Relaxed surfaces of Ir6B3PbIn2 (P-62m)

Miller indices refer to the conventional cell with roughly a = 5.7 Å, c = 13.3 Å. A slab's termination, or an adsorbate's site, needn't be the most stable one. Unless it was free, the lattice is the bulk crystal's, which may come from another functional.

A (0001) slab (6 B, 4 In, 12 Ir and 2 Pb atoms), relaxed in r2SCAN with the first 12 atoms held:
24
Lattice="5.6375 0 0 -2.8188 4.8823 0 0 0 26.0633" pbc="T T F"
In 0 0 10.518
Ir 2.665 0 10.757
Ir -1.333 2.308 10.757
Ir 1.486 2.574 10.757
B 2.819 1.627 12.185
B 0 3.255 12.185
Ir 2.665 0 13.613
Ir -1.333 2.308 13.613
Ir 1.486 2.574 13.613
In 0 0 13.853
B 2.819 1.627 15.154
B 0 3.255 15.154
In 0 0 7.19
Ir 2.693 0 7.926
Ir -1.346 2.332 7.926
Ir 1.472 2.55 7.926
B 2.819 1.627 9.175
B 0 3.255 9.175
Ir 2.608 0 16.462
Ir -1.304 2.259 16.462
Ir 1.515 2.623 16.462
In 0 0 17.115
Pb 2.819 1.627 18.908
Pb 0 3.255 18.908

A (0001) slab (6 B, 4 In, 12 Ir and 2 Pb atoms), relaxed in r2SCAN with the first 12 atoms held:
24
Lattice="5.6375 0 0 -2.8188 4.8823 0 0 0 26.0633" pbc="T T F"
In 0 0 5.94
Ir 2.693 0 6.676
Ir -1.346 2.332 6.676
Ir 1.472 2.55 6.676
B 2.819 1.627 7.925
B 0 3.255 7.925
In 0 0 9.268
Ir 2.665 0 9.507
Ir -1.333 2.308 9.507
Ir 1.486 2.574 9.507
B 2.819 1.627 10.935
B 0 3.255 10.935
Ir 2.664 0 12.362
Ir -1.332 2.307 12.362
Ir 1.487 2.575 12.362
In 0 0 12.735
B 2.819 1.627 13.907
B 0 3.255 13.907
Ir 2.591 0 15.211
Ir -1.295 2.244 15.211
Ir 1.523 2.638 15.211
In 0 0 15.937
Pb 2.819 1.627 17.661
Pb 0 3.255 17.661

A (0001) slab (6 B, 4 In, 12 Ir and 2 Pb atoms), relaxed in r2SCAN with the first 12 atoms held:
24
Lattice="5.6375 0 0 -2.8188 4.8823 0 0 0 26.0633" pbc="T T F"
Pb 2.819 1.627 5.905
Pb 0 3.255 5.905
In 0 0 7.699
Ir 2.608 0 8.352
Ir -1.304 2.259 8.352
Ir 1.515 2.623 8.352
B 2.819 1.627 9.66
B 0 3.255 9.66
In 0 0 10.961
Ir 2.665 0 11.2
Ir -1.333 2.308 11.2
Ir 1.486 2.574 11.2
B 2.819 1.627 12.64
B 0 3.255 12.64
Ir 2.683 0 14.059
Ir -1.341 2.323 14.059
Ir 1.477 2.559 14.059
In 0 0 14.292
B 2.819 1.627 15.645
B 0 3.255 15.645
Ir 2.695 0 16.893
Ir -1.347 2.334 16.893
Ir 1.471 2.549 16.893
In 0 0 17.621

A (0001) slab with H added as an adsorbate (18 B, 1 H, 12 In, 36 Ir and 6 Pb atoms), relaxed in r2SCAN with the first 36 atoms held:
73
Lattice="0 9.7645 0 -8.4563 4.8823 0 0 0 26.0633" pbc="T T F"
Pb -2.819 1.627 5.905
Pb -5.638 3.255 5.905
Pb 0 3.255 5.905
Pb -5.638 6.51 5.905
Pb 0 6.51 5.905
Pb -2.819 8.137 5.905
In 0 0 7.699
In -2.819 4.882 7.699
In -5.638 9.765 7.699
Ir -1.304 2.259 8.352
Ir -4.123 2.623 8.352
Ir -5.848 4.882 8.352
Ir -0.21 4.882 8.352
Ir -4.123 7.141 8.352
Ir -6.942 7.506 8.352
Ir -1.304 7.506 8.352
Ir -3.029 9.765 8.352
Ir -6.942 12.023 8.352
B -2.819 1.627 9.66
B -5.638 3.255 9.66
B 0 3.255 9.66
B -5.638 6.51 9.66
B 0 6.51 9.66
B -2.819 8.137 9.66
In 0 0 10.961
In -2.819 4.882 10.961
In -5.638 9.765 10.961
Ir -1.333 2.308 11.2
Ir -4.151 2.574 11.2
Ir -5.791 4.882 11.2
Ir -0.154 4.882 11.2
Ir -4.151 7.19 11.2
Ir -6.97 7.456 11.2
Ir -1.333 7.456 11.2
Ir -2.972 9.765 11.2
Ir -6.97 12.073 11.2
B -2.822 1.629 12.644
B -0.006 3.256 12.641
B -5.632 6.51 12.642
B 0 6.506 12.642
B -2.818 8.138 12.643
B -5.637 13.016 12.643
Ir -0.137 4.883 14.048
Ir -4.163 7.202 14.047
Ir -1.338 2.317 14.064
Ir -4.156 2.566 14.053
Ir -5.782 4.881 14.068
Ir -6.981 7.449 14.06
Ir -1.343 7.441 14.057
Ir -2.962 9.765 14.057
Ir -6.977 12.086 14.062
In -2.817 4.886 14.295
In -5.638 9.764 14.319
In -0.001 9.763 14.309
B -5.654 6.509 15.625
B -2.805 8.143 15.643
B -8.447 11.391 15.645
B -2.816 1.63 15.652
B -0.001 3.223 15.654
B -5.648 3.267 15.657
Ir -1.326 2.3 16.903
Ir -4.159 2.584 16.886
Ir -5.806 4.925 16.931
Ir -0.08 4.866 16.873
Ir -4.149 7.197 16.856
Ir -1.377 7.36 16.892
Ir -6.9 7.514 16.929
Ir -2.964 9.769 16.894
Ir -6.997 12.125 16.902
In -2.775 4.876 17.609
In -0.121 9.651 17.636
In -5.623 9.845 17.66
H -6.51 6.252 18.067

A (0001) slab with H added as an adsorbate (18 B, 1 H, 12 In, 36 Ir and 6 Pb atoms), relaxed in r2SCAN with the first 36 atoms held:
73
Lattice="0 9.7645 0 -8.4563 4.8823 0 0 0 26.0633" pbc="T T F"
Pb -2.819 1.627 5.905
Pb -5.638 3.255 5.905
Pb 0 3.255 5.905
Pb -5.638 6.51 5.905
Pb 0 6.51 5.905
Pb -2.819 8.137 5.905
In 0 0 7.699
In -2.819 4.882 7.699
In -5.638 9.765 7.699
Ir -1.304 2.259 8.352
Ir -4.123 2.623 8.352
Ir -5.848 4.882 8.352
Ir -0.21 4.882 8.352
Ir -4.123 7.141 8.352
Ir -6.942 7.506 8.352
Ir -1.304 7.506 8.352
Ir -3.029 9.765 8.352
Ir -6.942 12.023 8.352
B -2.819 1.627 9.66
B -5.638 3.255 9.66
B 0 3.255 9.66
B -5.638 6.51 9.66
B 0 6.51 9.66
B -2.819 8.137 9.66
In 0 0 10.961
In -2.819 4.882 10.961
In -5.638 9.765 10.961
Ir -1.333 2.308 11.2
Ir -4.151 2.574 11.2
Ir -5.791 4.882 11.2
Ir -0.154 4.882 11.2
Ir -4.151 7.19 11.2
Ir -6.97 7.456 11.2
Ir -1.333 7.456 11.2
Ir -2.972 9.765 11.2
Ir -6.97 12.073 11.2
B -2.819 1.627 12.639
B -5.638 6.51 12.643
B 0 6.51 12.644
B -8.449 8.143 12.641
B -2.817 8.128 12.641
B -5.646 13.022 12.641
Ir -1.336 2.321 14.057
Ir -4.161 2.565 14.057
Ir -5.769 4.883 14.057
Ir -0.137 4.882 14.06
Ir -4.163 7.21 14.057
Ir -6.981 7.437 14.057
Ir -1.341 7.442 14.06
Ir -2.96 9.761 14.057
Ir -6.978 12.087 14.06
In -8.453 4.882 14.301
In -2.82 4.885 14.301
In -5.639 9.761 14.301
B -2.819 1.627 15.588
B -0.007 3.257 15.656
B -5.638 6.51 15.651
B 0 6.51 15.652
B -2.813 8.142 15.656
B -5.636 13.012 15.656
Ir -1.35 2.262 16.902
Ir -4.102 2.582 16.902
Ir -5.705 4.877 16.894
Ir -0.132 4.881 16.899
Ir -4.19 7.267 16.894
Ir -7.018 7.384 16.894
Ir -1.344 7.439 16.899
Ir -3.004 9.803 16.902
Ir -6.98 12.092 16.899
In -8.379 4.846 17.624
In -2.826 4.967 17.624
In -5.708 9.716 17.624
H -2.819 1.627 18.011

A (0001) slab (18 B, 12 In, 36 Ir and 6 Pb atoms), relaxed in r2SCAN with the first 36 atoms held:
72
Lattice="0 9.7645 0 -8.4563 4.8823 0 0 0 26.0633" pbc="T T F"
Pb -2.819 1.627 5.905
Pb -5.638 3.255 5.905
Pb 0 3.255 5.905
Pb -5.638 6.51 5.905
Pb 0 6.51 5.905
Pb -2.819 8.137 5.905
In 0 0 7.699
In -2.819 4.882 7.699
In -5.638 9.765 7.699
Ir -1.304 2.259 8.352
Ir -4.123 2.623 8.352
Ir -5.848 4.882 8.352
Ir -0.21 4.882 8.352
Ir -4.123 7.141 8.352
Ir -6.942 7.506 8.352
Ir -1.304 7.506 8.352
Ir -3.029 9.765 8.352
Ir -6.942 12.023 8.352
B -2.819 1.627 9.66
B -5.638 3.255 9.66
B 0 3.255 9.66
B -5.638 6.51 9.66
B 0 6.51 9.66
B -2.819 8.137 9.66
In 0 0 10.961
In -2.819 4.882 10.961
In -5.638 9.765 10.961
Ir -1.333 2.308 11.2
Ir -4.151 2.574 11.2
Ir -5.791 4.882 11.2
Ir -0.154 4.882 11.2
Ir -4.151 7.19 11.2
Ir -6.97 7.456 11.2
Ir -1.333 7.456 11.2
Ir -2.972 9.765 11.2
Ir -6.97 12.073 11.2
B -2.819 1.627 12.644
B -5.638 3.255 12.644
B 0 3.255 12.644
B -5.637 6.509 12.644
B 0 6.51 12.644
B -2.819 8.137 12.644
Ir -1.339 2.32 14.057
Ir -4.159 2.562 14.057
Ir -5.777 4.882 14.057
Ir -0.139 4.882 14.057
Ir -4.158 7.203 14.057
Ir -6.977 7.444 14.056
Ir -1.339 7.445 14.056
Ir -2.959 9.765 14.057
Ir -6.977 12.084 14.057
In 0 0 14.298
In -2.819 4.882 14.298
In -5.638 9.764 14.298
B -2.819 1.627 15.647
B -5.637 3.255 15.647
B -0.001 3.255 15.647
B -5.637 6.509 15.647
B 0 6.51 15.648
B -2.819 8.137 15.648
Ir -1.344 2.328 16.891
Ir -4.162 2.555 16.89
Ir -5.768 4.882 16.891
Ir -0.13 4.882 16.891
Ir -4.163 7.211 16.891
Ir -6.981 7.438 16.889
Ir -1.344 7.437 16.89
Ir -2.949 9.765 16.89
Ir -6.981 12.093 16.89
In 0.001 0.001 17.619
In -2.818 4.883 17.623
In -5.638 9.764 17.62

A (0001) slab with S added as an adsorbate (18 B, 12 In, 36 Ir, 6 Pb and 1 S atoms), relaxed in r2SCAN with the first 36 atoms held:
73
Lattice="0 9.7645 0 -8.4563 4.8823 0 0 0 26.0633" pbc="T T F"
Pb -2.819 1.627 5.905
Pb -5.638 3.255 5.905
Pb 0 3.255 5.905
Pb -5.638 6.51 5.905
Pb 0 6.51 5.905
Pb -2.819 8.137 5.905
In 0 0 7.699
In -2.819 4.882 7.699
In -5.638 9.765 7.699
Ir -1.304 2.259 8.352
Ir -4.123 2.623 8.352
Ir -5.848 4.882 8.352
Ir -0.21 4.882 8.352
Ir -4.123 7.141 8.352
Ir -6.942 7.506 8.352
Ir -1.304 7.506 8.352
Ir -3.029 9.765 8.352
Ir -6.942 12.023 8.352
B -2.819 1.627 9.66
B -5.638 3.255 9.66
B 0 3.255 9.66
B -5.638 6.51 9.66
B 0 6.51 9.66
B -2.819 8.137 9.66
In 0 0 10.961
In -2.819 4.882 10.961
In -5.638 9.765 10.961
Ir -1.333 2.308 11.2
Ir -4.151 2.574 11.2
Ir -5.791 4.882 11.2
Ir -0.154 4.882 11.2
Ir -4.151 7.19 11.2
Ir -6.97 7.456 11.2
Ir -1.333 7.456 11.2
Ir -2.972 9.765 11.2
Ir -6.97 12.073 11.2
B -2.819 1.627 12.632
B -5.638 6.51 12.645
B 0 6.51 12.648
B -8.454 8.145 12.636
B -2.813 8.131 12.636
B -5.646 13.017 12.636
Ir -5.78 4.883 14.039
Ir -4.158 7.2 14.039
Ir -6.975 7.446 14.039
Ir -1.316 2.297 14.061
Ir -4.15 2.595 14.061
Ir -0.132 4.88 14.065
Ir -1.345 7.439 14.065
Ir -2.991 9.755 14.061
Ir -6.979 12.092 14.065
In -2.811 4.884 14.367
In -5.643 9.77 14.367
In -0.002 9.757 14.367
B -2.819 1.627 15.538
B -5.638 6.51 15.614
B -0.067 3.253 15.655
B 0 6.51 15.665
B -2.787 8.196 15.655
B -5.603 12.962 15.655
Ir -1.286 2.059 16.911
Ir -3.959 2.739 16.911
Ir -5.636 4.881 16.852
Ir -0.149 4.872 16.904
Ir -7.049 7.323 16.852
Ir -4.228 7.325 16.852
Ir -1.343 7.458 16.904
Ir -3.211 9.849 16.911
Ir -6.964 12.081 16.904
In -8.24 4.761 17.66
In -2.822 5.13 17.66
In -5.85 9.637 17.66
S -2.819 1.627 18.647

A (0001) slab with S added as an adsorbate (18 B, 12 In, 36 Ir, 6 Pb and 1 S atoms), relaxed in r2SCAN with the first 36 atoms held:
73
Lattice="0 9.7645 0 -8.4563 4.8823 0 0 0 26.0633" pbc="T T F"
Pb -2.819 1.627 5.905
Pb -5.638 3.255 5.905
Pb 0 3.255 5.905
Pb -5.638 6.51 5.905
Pb 0 6.51 5.905
Pb -2.819 8.137 5.905
In 0 0 7.699
In -2.819 4.882 7.699
In -5.638 9.765 7.699
Ir -1.304 2.259 8.352
Ir -4.123 2.623 8.352
Ir -5.848 4.882 8.352
Ir -0.21 4.882 8.352
Ir -4.123 7.141 8.352
Ir -6.942 7.506 8.352
Ir -1.304 7.506 8.352
Ir -3.029 9.765 8.352
Ir -6.942 12.023 8.352
B -2.819 1.627 9.66
B -5.638 3.255 9.66
B 0 3.255 9.66
B -5.638 6.51 9.66
B 0 6.51 9.66
B -2.819 8.137 9.66
In 0 0 10.961
In -2.819 4.882 10.961
In -5.638 9.765 10.961
Ir -1.333 2.308 11.2
Ir -4.151 2.574 11.2
Ir -5.791 4.882 11.2
Ir -0.154 4.882 11.2
Ir -4.151 7.19 11.2
Ir -6.97 7.456 11.2
Ir -1.333 7.456 11.2
Ir -2.972 9.765 11.2
Ir -6.97 12.073 11.2
B -2.808 1.633 12.64
B -5.635 3.256 12.645
B -0.007 3.256 12.643
B -5.632 6.507 12.64
B -2.818 8.141 12.64
B -8.449 11.397 12.64
Ir -4.166 2.563 14.045
Ir -0.138 4.876 14.042
Ir -4.165 7.206 14.042
Ir -6.981 7.438 14.048
Ir -1.338 2.304 14.063
Ir -5.778 4.886 14.055
Ir -1.355 7.414 14.066
Ir -2.985 9.771 14.073
Ir -6.989 12.095 14.07
In -2.825 4.88 14.274
In -5.658 9.76 14.296
In -0.012 9.741 14.436
B -5.612 3.252 15.645
B -5.656 6.515 15.635
B -8.426 8.157 15.635
B -2.787 8.177 15.607
B -2.792 11.353 15.649
B -0.001 6.561 15.656
Ir -4.17 7.248 16.836
Ir -1.322 2.372 16.865
Ir -4.131 2.535 16.88
Ir -5.595 4.886 16.897
Ir -0.083 4.92 16.868
Ir -6.918 7.55 16.9
Ir -1.372 7.455 16.934
Ir -6.976 12.155 16.891
Ir -2.878 9.747 16.965
In -2.773 4.909 17.594
In -5.581 9.862 17.64
In -8.04 5.252 17.897
S -1.616 8.898 18.75
